Relaxed structures: F-43m AlAs(110) on Fm-3m PbTe(110)

4 cells of AlAs(110) on 3 of PbTe(110), with [1-10] along [1-1-2]; the film is strained by −0.5% and −0.5% in the plane and +0.4% along its normal. The learned potential PET-MAD placed the film on the substrate, for up to three pairs of terminations. DFT then relaxed up to 6 Å on each side of the interface, with the rest of the substrate held and the rest of the film rigid, and the same atoms of each slab alone.

The interface (36 Al, 36 As, 30 Pb and 30 Te atoms), relaxed in r2SCAN+rVV10:
132
Lattice="4.6017 6.5078 0 -9.2034 6.5078 0 0 0 53.76" pbc="T T F"
Te -6.905 6.439 7.112
Te -2.303 6.439 7.112
Te 2.298 6.439 7.112
Pb -2.302 3.416 7.289
Pb 2.299 3.416 7.289
Pb -2.302 9.924 7.289
Pb -4.602 6.506 9.22
Pb 0 6.506 9.22
Pb 4.601 6.506 9.22
Te -0.003 3.228 9.342
Te -4.604 9.736 9.342
Te -0.003 9.736 9.342
Pb -2.301 3.254 11.753
Pb 2.301 3.254 11.753
Te -6.902 6.508 11.753
Te -2.301 6.508 11.753
Te 2.301 6.508 11.753
Pb -2.301 9.762 11.753
Pb 0 0 14.054
Te -4.602 3.254 14.054
Te 0 3.254 14.054
Pb -4.602 6.508 14.054
Pb 0 6.508 14.054
Te -4.602 9.762 14.054
Pb -2.301 3.254 16.355
Pb 2.301 3.254 16.355
Te -6.902 6.508 16.355
Te -2.301 6.508 16.355
Te 2.301 6.508 16.355
Pb -2.301 9.762 16.355
Pb 0 0 18.656
Te -4.602 3.254 18.656
Te 0 3.254 18.656
Pb -4.602 6.508 18.656
Pb 0 6.508 18.656
Te -4.602 9.762 18.656
Pb -2.301 3.254 20.957
Pb 2.301 3.254 20.957
Te -6.902 6.508 20.957
Te -2.301 6.508 20.957
Te 2.301 6.508 20.957
Pb -2.301 9.762 20.957
Pb 0 0 23.258
Te -4.602 3.254 23.258
Te 0 3.254 23.258
Pb -4.602 6.508 23.258
Pb 0 6.508 23.258
Te -4.602 9.762 23.258
Pb 2.237 3.229 25.482
Te -6.818 6.494 25.519
Te -2.364 6.482 25.543
Te 2.457 6.508 25.541
Pb -2.239 3.227 25.559
Pb -2.416 9.781 25.746
Pb -4.696 6.473 27.595
Te 0.19 3.253 27.748
Pb 0.054 6.529 27.67
Te -4.823 9.788 27.92
Pb 4.401 6.597 28.087
Te -0.394 9.764 28.068
As -6.759 6.222 30.174
As -2.234 3.041 30.329
Al 2.599 7.119 30.316
Al -1.729 10.317 30.328
As -4.029 9.34 30.38
Al 0.017 3.799 30.46
As 0.301 6.199 30.455
Al -4.59 7.002 30.837
As 1.474 2.892 32.257
As 3.752 6.2 32.325
Al -7.737 6.952 32.346
Al -5.45 10.284 32.313
Al -3.098 3.633 32.442
Al -0.839 7.014 32.397
As -0.841 9.447 32.427
As -3.123 6.107 32.483
Al 0.362 3.706 34.345
As -4.319 9.438 34.349
As -1.945 2.888 34.444
As -6.606 6.179 34.384
As 0.312 6.16 34.392
Al -4.308 6.995 34.433
Al 2.632 6.953 34.381
Al -2.011 10.246 34.408
As 1.463 2.913 36.403
Al -3.134 3.721 36.403
As -3.139 6.167 36.403
As 3.764 6.167 36.403
Al -7.736 6.975 36.403
Al -0.833 6.975 36.403
As -0.838 9.42 36.403
Al -5.435 10.229 36.403
As -1.988 2.913 38.414
Al 0.317 3.721 38.414
As -6.59 6.167 38.414
As 0.313 6.167 38.414
Al -4.284 6.975 38.414
Al 2.618 6.975 38.414
As -4.289 9.421 38.414
Al -1.983 10.229 38.414
As 1.463 2.913 40.425
Al -3.134 3.721 40.425
As -3.139 6.167 40.425
As 3.764 6.167 40.425
Al -7.736 6.975 40.425
Al -0.833 6.975 40.425
As -0.838 9.42 40.425
Al -5.435 10.229 40.425
Al 0.305 3.733 42.412
Al -4.297 6.987 42.412
Al 2.605 6.987 42.412
Al -1.996 10.241 42.412
As -2.011 2.931 42.456
As -6.613 6.184 42.456
As 0.29 6.184 42.456
As -4.312 9.438 42.456
As 1.47 2.91 44.418
As -3.131 6.164 44.418
As 3.771 6.164 44.418
As -0.831 9.417 44.418
Al -3.121 3.716 44.539
Al -7.722 6.97 44.539
Al -0.82 6.969 44.539
Al -5.421 10.223 44.539
Al -0.037 3.975 45.977
Al -4.639 7.229 45.977
Al 2.263 7.229 45.977
Al -2.338 10.483 45.977
As -2.131 3.015 46.672
As -6.732 6.269 46.672
As 0.17 6.269 46.672
As -4.432 9.522 46.672

The strained slab of F-43m AlAs(110) alone (36 Al and 36 As atoms), relaxed in r2SCAN+rVV10:
72
Lattice="4.6017 6.5078 0 -9.2034 6.5078 0 0 0 30.24" pbc="T T F"
As -6.703 6.248 6.85
As -4.403 9.502 6.85
As -2.102 2.995 6.85
As 0.199 6.249 6.85
Al 0.001 3.948 7.538
Al -4.601 7.202 7.538
Al 2.302 7.202 7.538
Al -2.3 10.456 7.537
Al -3.089 3.692 8.993
Al -7.69 6.946 8.993
Al -0.788 6.947 8.993
Al -5.389 10.2 8.993
As 1.5 2.888 9.105
As -3.102 6.142 9.105
As 3.801 6.142 9.105
As -0.801 9.396 9.105
As -1.98 2.909 11.074
Al 0.338 3.71 11.118
As -6.582 6.163 11.073
As 0.321 6.163 11.073
Al -4.264 6.964 11.118
Al 2.639 6.964 11.118
As -4.281 9.417 11.073
Al -1.963 10.218 11.118
As 1.493 2.894 13.108
Al -3.104 3.702 13.108
As -3.109 6.147 13.108
As 3.794 6.147 13.108
Al -7.706 6.956 13.108
Al -0.803 6.956 13.108
As -0.808 9.401 13.108
Al -5.405 10.21 13.108
As -1.959 2.894 15.119
Al 0.347 3.702 15.119
As -6.56 6.147 15.119
As 0.342 6.147 15.119
Al -4.255 6.956 15.119
Al 2.648 6.956 15.119
As -4.259 9.401 15.119
Al -1.954 10.21 15.119
As 1.493 2.894 17.13
Al -3.104 3.702 17.13
As -3.109 6.147 17.13
As 3.794 6.147 17.13
Al -7.706 6.956 17.13
Al -0.803 6.956 17.13
As -0.808 9.401 17.13
Al -5.405 10.21 17.13
Al 0.334 3.714 19.116
Al -4.267 6.968 19.116
Al 2.635 6.968 19.116
Al -1.966 10.222 19.116
As -1.981 2.911 19.16
As -6.583 6.165 19.16
As 0.32 6.165 19.16
As -4.282 9.419 19.16
As 1.5 2.89 21.122
As -3.102 6.144 21.122
As 3.801 6.144 21.122
As -0.801 9.398 21.122
Al -3.091 3.696 21.243
Al -7.693 6.95 21.243
Al -0.79 6.95 21.243
Al -5.392 10.204 21.243
Al -0.008 3.956 22.682
Al -4.609 7.21 22.682
Al 2.293 7.21 22.682
Al -2.309 10.463 22.682
As -2.101 2.995 23.376
As -6.703 6.249 23.376
As 0.2 6.249 23.376
As -4.402 9.503 23.376
